Relaxed point defects in CuY3O6 (Ia-3)

Each is one defect in a periodic cell, named by the atoms that it adds and removes. Nearby atoms may have rearranged, and its site needn't be the most stable one. Unless it was free, the lattice is the bulk crystal's, which may come from another functional.

One O vacancy (Cu8O47Y24), relaxed in r2SCAN:
79
Lattice="0 0 -10.3113 0 10.3113 0 10.3113 0 0" pbc="T T T"
Y 2.579 4.672 -10.302
Y 2.792 9.909 -10.306
Y 7.74 0.329 -10.182
Y 0.104 7.796 -10.071
Y 5.048 2.532 -9.799
O 6.418 4.14 -9.415
O 1.439 6.253 -9.442
O 9.12 9.364 -9.311
O 1.031 3.608 -9.105
O 6.547 6.93 -8.831
O 3.984 8.57 -8.782
O 9.085 1.742 -8.749
O 3.531 1.333 -8.577
O 9.034 6.509 -8.593
O 1.498 8.983 -8.562
O 6.618 1.426 -8.415
O 3.768 3.874 -8.448
Y 0.382 5.193 -7.827
Y 5.135 10.22 -7.796
Y 5.501 5.194 -7.7
Cu 2.641 7.742 -7.749
Cu 7.861 7.703 -7.729
Y 10.181 10.289 -7.655
Cu 2.632 2.633 -7.605
Cu 7.829 2.588 -7.635
O 9.054 3.813 -6.854
O 3.883 6.691 -6.859
O 6.666 8.864 -6.893
O 1.682 1.31 -6.716
O 1.365 6.906 -6.589
O 9.121 8.502 -6.567
O 6.497 3.296 -6.499
O 1.789 3.93 -6.453
O 6.352 6.067 -5.898
O 9.33 0.883 -5.835
O 4.779 0.067 -5.643
Y 0.201 2.618 -5.457
Y 5.269 7.78 -5.347
Y 2.733 5.574 -5.186
Y 7.836 4.73 -5.076
Y 7.814 9.9 -5.044
Y 2.722 0.492 -4.921
Y 0.068 7.742 -4.844
Y 5.435 2.457 -4.671
O 4.014 4.038 -4.359
O 1.508 9.284 -4.264
O 9.474 3.721 -4.001
O 8.77 6.417 -3.992
O 4.012 6.831 -3.783
O 6.481 8.589 -3.763
O 6.932 1.17 -3.642
O 1.42 1.773 -3.635
O 1.373 6.375 -3.613
O 9.121 9.045 -3.477
O 6.641 3.82 -3.405
O 3.947 1.356 -3.216
Y 4.961 5.13 -2.57
Y 10.103 5.186 -2.574
Cu 2.647 7.701 -2.608
Cu 2.688 2.547 -2.469
Cu 7.896 2.566 -2.516
Cu 7.865 7.704 -2.549
Y 0.367 10.301 -2.502
Y 5.554 10.141 -2.419
O 1.436 3.761 -1.725
O 6.586 6.402 -1.685
O 3.948 8.833 -1.668
O 8.886 1.189 -1.537
O 1.37 8.638 -1.378
O 3.989 3.267 -1.343
O 9.204 6.816 -1.302
O 8.773 3.925 -1.186
O 7.038 8.956 -1.19
O 1.371 0.982 -0.74
O 4.122 5.99 -0.698
Y 10.264 2.537 -0.265
Y 5.307 7.695 -0.265
O 5.318 0.368 -0.133
Y 7.802 5.54 -0.028
